Relaxed structures from a DFT study of Ti(CH3CH(CH3)O) adsorbed on Si-terminated C54-TiSi2(111)

They can include metastable forms and reference structures, such as a clean host or a free molecule. Learned potentials proposed many of the starting structures, and made any amorphous part.

A slab (C3H7OSi48Ti25), relaxed in rev-vdW-DF2 with the first 30 atoms held:
84
Lattice="11.8869 0 0 -3.2621 11.4608 0 0 0 25" pbc="T T F"
Si 0.07 2.651 6
Si 6.014 2.651 6
Si 2.945 6.471 6
Si 8.889 6.471 6
Si -0.123 10.292 6
Si 5.82 10.292 6
Si 3.042 1.896 6.934
Si 8.986 1.896 6.934
Si -0.026 5.716 6.934
Si 5.917 5.716 6.934
Si 2.849 9.536 6.934
Si 8.792 9.536 6.934
Ti 5.072 0.384 7.256
Ti 11.016 0.384 7.256
Ti 2.004 4.204 7.256
Ti 7.947 4.204 7.256
Ti -1.065 8.024 7.256
Ti 4.879 8.024 7.256
Ti -0.968 3.448 8.19
Ti 4.975 3.448 8.19
Ti 1.907 7.269 8.19
Ti 7.85 7.269 8.19
Ti -1.162 11.089 8.19
Ti 4.782 11.089 8.19
Si 1.062 1.936 8.512
Si 7.005 1.936 8.512
Si 3.937 5.757 8.512
Si 9.88 5.757 8.512
Si 0.868 9.577 8.512
Si 6.812 9.577 8.512
Si 0.963 5.03 9.44
Si 3.997 1.209 9.463
Si 9.927 1.192 9.455
Si 6.868 5.027 9.461
Si 3.794 8.848 9.46
Si -2.132 8.858 9.462
Si 2.936 3.448 9.743
Si 8.846 3.432 9.733
Si -0.154 7.263 9.745
Si 5.791 7.274 9.726
Si 2.728 11.095 9.74
Si 8.672 11.096 9.736
Si -0.049 2.668 10.539
Si 5.894 2.696 10.543
Si 2.816 6.498 10.518
Si 8.761 6.524 10.546
Si -0.238 10.347 10.542
Si 5.691 10.336 10.55
Ti -1.089 4.97 10.928
Ti 7.952 1.199 11.148
Ti 4.862 5.002 11.134
Ti 1.994 1.195 11.159
Ti 1.787 8.8 11.153
Ti 7.75 8.829 11.161
Ti 10.869 0.444 11.902
Ti 4.927 0.461 11.903
Ti 1.849 4.285 11.889
Ti 7.838 4.29 11.915
Ti -1.207 8.081 11.915
Ti 4.73 8.096 11.884
Si 3.798 2.759 12.289
Si 6.665 6.564 12.264
Si -2.325 10.392 12.267
Si 3.608 10.398 12.263
Si 9.783 2.788 12.351
Si 0.651 6.522 12.428
Si 0.228 2.613 12.933
Si 6.144 2.64 12.902
Si 3.046 6.465 12.861
Si 8.969 6.475 12.948
Si 0.006 10.253 12.905
Si 5.939 10.277 12.918
Ti -1.013 4.896 13.685
O -1.144 4.729 15.448
H 9.583 2.409 16.13
H 8.169 4.544 16.19
H -0.609 2.46 16.691
C 10.255 4.374 16.738
H 8.895 6.063 16.787
C 10.268 2.856 16.868
C 8.867 4.973 16.926
H -0.933 4.816 17.472
H 9.945 2.554 17.875
H 8.491 4.757 17.936

A slab (C3H7OSi48Ti25), relaxed in rev-vdW-DF2 with the first 30 atoms held:
84
Lattice="11.8869 0 0 -3.2621 11.4608 0 0 0 25" pbc="T T F"
Si 0.07 2.651 6
Si 6.014 2.651 6
Si 2.945 6.471 6
Si 8.889 6.471 6
Si -0.123 10.292 6
Si 5.82 10.292 6
Si 3.042 1.896 6.934
Si 8.986 1.896 6.934
Si -0.026 5.716 6.934
Si 5.917 5.716 6.934
Si 2.849 9.536 6.934
Si 8.792 9.536 6.934
Ti 5.072 0.384 7.256
Ti 11.016 0.384 7.256
Ti 2.004 4.204 7.256
Ti 7.947 4.204 7.256
Ti -1.065 8.024 7.256
Ti 4.879 8.024 7.256
Ti -0.968 3.448 8.19
Ti 4.975 3.448 8.19
Ti 1.907 7.269 8.19
Ti 7.85 7.269 8.19
Ti -1.162 11.089 8.19
Ti 4.782 11.089 8.19
Si 1.062 1.936 8.512
Si 7.005 1.936 8.512
Si 3.937 5.757 8.512
Si 9.88 5.757 8.512
Si 0.868 9.577 8.512
Si 6.812 9.577 8.512
Si -2.107 8.85 9.44
Si 3.989 1.208 9.459
Si 9.948 1.218 9.462
Si 0.927 5.029 9.463
Si 6.86 5.013 9.456
Si 3.801 8.848 9.461
Si 2.922 3.454 9.739
Si 8.866 3.455 9.738
Si 5.775 7.25 9.732
Si -0.132 7.268 9.744
Si 2.723 11.093 9.727
Si 8.664 11.081 9.741
Si -0.045 2.705 10.542
Si 2.825 6.515 10.543
Si 8.772 6.489 10.541
Si -0.254 10.32 10.521
Si 5.692 10.343 10.544
Si 5.884 2.694 10.55
Ti 7.725 8.787 10.925
Ti 1.982 1.162 11.149
Ti 4.885 5.018 11.148
Ti 1.794 8.822 11.13
Ti 7.944 1.186 11.164
Ti -1.074 5.015 11.161
Ti 10.875 0.44 11.912
Ti 4.921 0.455 11.883
Ti 1.858 4.281 11.903
Ti 7.8 4.265 11.905
Ti -1.218 8.104 11.888
Ti 4.77 8.111 11.916
Si 3.801 2.758 12.263
Si 9.754 2.75 12.268
Si 0.731 6.578 12.289
Si 3.592 10.384 12.269
Si 6.71 6.608 12.364
Si -2.403 10.353 12.392
Si 0.199 2.612 12.905
Si 6.133 2.635 12.917
Si 9.038 6.44 12.935
Si 3.076 6.462 12.901
Si -0.008 10.269 12.865
Si 5.898 10.301 12.945
Ti 7.862 8.786 13.673
O 8.074 9.004 15.423
H -1.818 10.758 15.863
H 10.917 0.116 16.073
H -1.384 9.129 16.454
C -2.01 10.011 16.65
C 8.401 9.633 16.659
H 6.43 10.523 16.834
C 7.484 10.831 16.866
H 8.215 8.882 17.45
H -1.719 10.441 17.619
H 7.683 11.302 17.839

A slab (C3H7OSi48Ti25), relaxed in rev-vdW-DF2 with the first 30 atoms held:
84
Lattice="11.8869 0 0 -3.2621 11.4608 0 0 0 25" pbc="T T F"
Si 0.07 2.651 6
Si 6.014 2.651 6
Si 2.945 6.471 6
Si 8.889 6.471 6
Si -0.123 10.292 6
Si 5.82 10.292 6
Si 3.042 1.896 6.934
Si 8.986 1.896 6.934
Si -0.026 5.716 6.934
Si 5.917 5.716 6.934
Si 2.849 9.536 6.934
Si 8.792 9.536 6.934
Ti 5.072 0.384 7.256
Ti 11.016 0.384 7.256
Ti 2.004 4.204 7.256
Ti 7.947 4.204 7.256
Ti -1.065 8.024 7.256
Ti 4.879 8.024 7.256
Ti -0.968 3.448 8.19
Ti 4.975 3.448 8.19
Ti 1.907 7.269 8.19
Ti 7.85 7.269 8.19
Ti -1.162 11.089 8.19
Ti 4.782 11.089 8.19
Si 1.062 1.936 8.512
Si 7.005 1.936 8.512
Si 3.937 5.757 8.512
Si 9.88 5.757 8.512
Si 0.868 9.577 8.512
Si 6.812 9.577 8.512
Si 0.963 5.03 9.44
Si 3.997 1.209 9.463
Si 9.927 1.192 9.454
Si 6.868 5.027 9.461
Si 3.794 8.848 9.46
Si -2.132 8.858 9.462
Si 2.936 3.448 9.743
Si 8.846 3.432 9.733
Si -0.154 7.263 9.745
Si 5.791 7.274 9.726
Si 2.728 11.095 9.74
Si 8.672 11.096 9.736
Si -0.049 2.668 10.539
Si 5.894 2.696 10.543
Si 2.816 6.498 10.518
Si 8.761 6.523 10.545
Si -0.238 10.347 10.542
Si 5.691 10.336 10.55
Ti -1.089 4.97 10.928
Ti 7.952 1.199 11.147
Ti 4.862 5.002 11.134
Ti 1.994 1.195 11.159
Ti 1.787 8.799 11.153
Ti 7.75 8.829 11.162
Ti 10.869 0.444 11.902
Ti 4.927 0.461 11.903
Ti 1.849 4.286 11.889
Ti 7.838 4.29 11.915
Ti -1.207 8.081 11.915
Ti 4.73 8.096 11.884
Si 3.798 2.759 12.289
Si 9.782 2.788 12.35
Si 6.664 6.564 12.264
Si -2.325 10.392 12.267
Si 3.607 10.398 12.263
Si 0.65 6.521 12.429
Si 0.226 2.614 12.932
Si 6.145 2.64 12.902
Si 3.045 6.466 12.861
Si 8.968 6.476 12.948
Si 0.006 10.253 12.904
Si 5.939 10.277 12.918
Ti -1.018 4.896 13.685
O -1.169 4.732 15.447
H 9.024 2.732 16.021
H 8.193 5.139 16.275
H 10.687 2.317 16.521
C 10.181 4.418 16.728
C 9.813 2.939 16.76
H 9.291 6.385 16.933
C 8.994 5.33 17.006
H -0.904 4.618 17.463
H 9.445 2.657 17.757
H 8.598 5.145 18.015

A slab (C3H7OSi48Ti25), relaxed in rev-vdW-DF2 with the first 30 atoms held:
84
Lattice="11.8869 0 0 -3.2621 11.4608 0 0 0 25" pbc="T T F"
Si 0.07 2.651 6
Si 6.014 2.651 6
Si 2.945 6.471 6
Si 8.889 6.471 6
Si -0.123 10.292 6
Si 5.82 10.292 6
Si 3.042 1.896 6.934
Si 8.986 1.896 6.934
Si -0.026 5.716 6.934
Si 5.917 5.716 6.934
Si 2.849 9.536 6.934
Si 8.792 9.536 6.934
Ti 5.072 0.384 7.256
Ti 11.016 0.384 7.256
Ti 2.004 4.204 7.256
Ti 7.947 4.204 7.256
Ti -1.065 8.024 7.256
Ti 4.879 8.024 7.256
Ti -0.968 3.448 8.19
Ti 4.975 3.448 8.19
Ti 1.907 7.269 8.19
Ti 7.85 7.269 8.19
Ti -1.162 11.089 8.19
Ti 4.782 11.089 8.19
Si 1.062 1.936 8.512
Si 7.005 1.936 8.512
Si 3.937 5.757 8.512
Si 9.88 5.757 8.512
Si 0.868 9.577 8.512
Si 6.812 9.577 8.512
Si 9.974 1.209 9.44
Si 3.994 1.208 9.461
Si 0.92 5.029 9.459
Si 6.88 5.039 9.462
Si -2.141 8.849 9.463
Si 3.791 8.833 9.456
Si 8.857 3.44 9.74
Si 2.917 3.453 9.727
Si -0.147 7.275 9.739
Si 5.798 7.275 9.738
Si 2.706 11.07 9.732
Si 8.686 11.089 9.744
Si -0.061 2.681 10.521
Si 5.885 2.702 10.541
Si 8.773 6.525 10.542
Si -0.243 10.335 10.543
Si 5.704 10.31 10.542
Si 2.816 6.514 10.55
Ti 7.918 1.146 10.925
Ti 1.987 1.182 11.13
Ti -1.086 4.982 11.148
Ti 1.816 8.838 11.148
Ti 4.876 5.006 11.164
Ti 7.744 8.835 11.161
Ti 4.963 0.472 11.916
Ti 10.863 0.465 11.888
Ti 1.851 4.276 11.883
Ti 7.806 4.261 11.911
Ti -1.21 8.102 11.903
Ti 4.731 8.086 11.905
Si 3.783 2.744 12.27
Si 0.732 6.579 12.263
Si 6.685 6.571 12.269
Si -2.338 10.399 12.289
Si 9.678 2.714 12.387
Si 3.639 10.429 12.365
Si 0.186 2.628 12.865
Si 6.089 2.664 12.941
Si 9.016 6.433 12.905
Si 3.063 6.456 12.917
Si 0.007 10.283 12.901
Si 5.967 10.265 12.937
Ti 8.053 1.155 13.672
O 8.258 1.412 15.418
H 10.212 3.222 15.804
H 7.785 4.008 15.948
H 10.668 1.633 16.481
C 8.554 2.104 16.629
C 10.022 2.511 16.623
H 6.565 2.967 16.733
C 7.614 3.294 16.769
H 8.37 1.388 17.451
H 10.29 2.994 17.575
H 7.788 3.808 17.725

A slab (C3H7OSi48Ti25), relaxed in rev-vdW-DF2 with the first 30 atoms held:
84
Lattice="11.8869 0 0 -3.2621 11.4608 0 0 0 25" pbc="T T F"
Si 0.07 2.651 6
Si 6.014 2.651 6
Si 2.945 6.471 6
Si 8.889 6.471 6
Si -0.123 10.292 6
Si 5.82 10.292 6
Si 3.042 1.896 6.934
Si 8.986 1.896 6.934
Si -0.026 5.716 6.934
Si 5.917 5.716 6.934
Si 2.849 9.536 6.934
Si 8.792 9.536 6.934
Ti 5.072 0.384 7.256
Ti 11.016 0.384 7.256
Ti 2.004 4.204 7.256
Ti 7.947 4.204 7.256
Ti -1.065 8.024 7.256
Ti 4.879 8.024 7.256
Ti -0.968 3.448 8.19
Ti 4.975 3.448 8.19
Ti 1.907 7.269 8.19
Ti 7.85 7.269 8.19
Ti -1.162 11.089 8.19
Ti 4.782 11.089 8.19
Si 1.062 1.936 8.512
Si 7.005 1.936 8.512
Si 3.937 5.757 8.512
Si 9.88 5.757 8.512
Si 0.868 9.577 8.512
Si 6.812 9.577 8.512
Si 0.963 5.03 9.44
Si 3.997 1.209 9.463
Si 9.927 1.192 9.454
Si 6.868 5.027 9.461
Si 3.794 8.849 9.46
Si -2.132 8.858 9.462
Si 2.936 3.448 9.743
Si 8.846 3.432 9.733
Si -0.154 7.263 9.745
Si 5.792 7.274 9.726
Si 2.728 11.095 9.74
Si 8.672 11.096 9.736
Si -0.049 2.668 10.539
Si 5.894 2.696 10.543
Si 2.816 6.498 10.518
Si 8.761 6.523 10.544
Si -0.238 10.347 10.542
Si 5.691 10.336 10.55
Ti -1.089 4.97 10.929
Ti 7.952 1.199 11.147
Ti 4.862 5.002 11.134
Ti 1.994 1.195 11.159
Ti 1.787 8.799 11.153
Ti 7.75 8.829 11.162
Ti 10.869 0.445 11.902
Ti 4.927 0.462 11.903
Ti 1.849 4.286 11.889
Ti 7.838 4.29 11.915
Ti -1.207 8.082 11.915
Ti 4.73 8.097 11.884
Si 3.797 2.759 12.289
Si 9.782 2.788 12.35
Si 6.663 6.564 12.265
Si -2.325 10.392 12.267
Si 3.607 10.398 12.263
Si 0.649 6.521 12.431
Si 0.226 2.614 12.933
Si 6.144 2.641 12.902
Si 3.045 6.466 12.861
Si 8.967 6.477 12.946
Si 0.006 10.253 12.905
Si 5.939 10.278 12.918
Ti -1.021 4.894 13.686
O -1.181 4.716 15.447
H 9.534 2.386 16.075
H 8.108 4.513 16.096
H -0.679 2.442 16.696
C 10.174 4.351 16.716
H 8.803 6.032 16.728
C 10.19 2.832 16.839
C 8.777 4.941 16.859
H -1.043 4.792 17.478
H 9.833 2.524 17.832
H 8.366 4.717 17.854
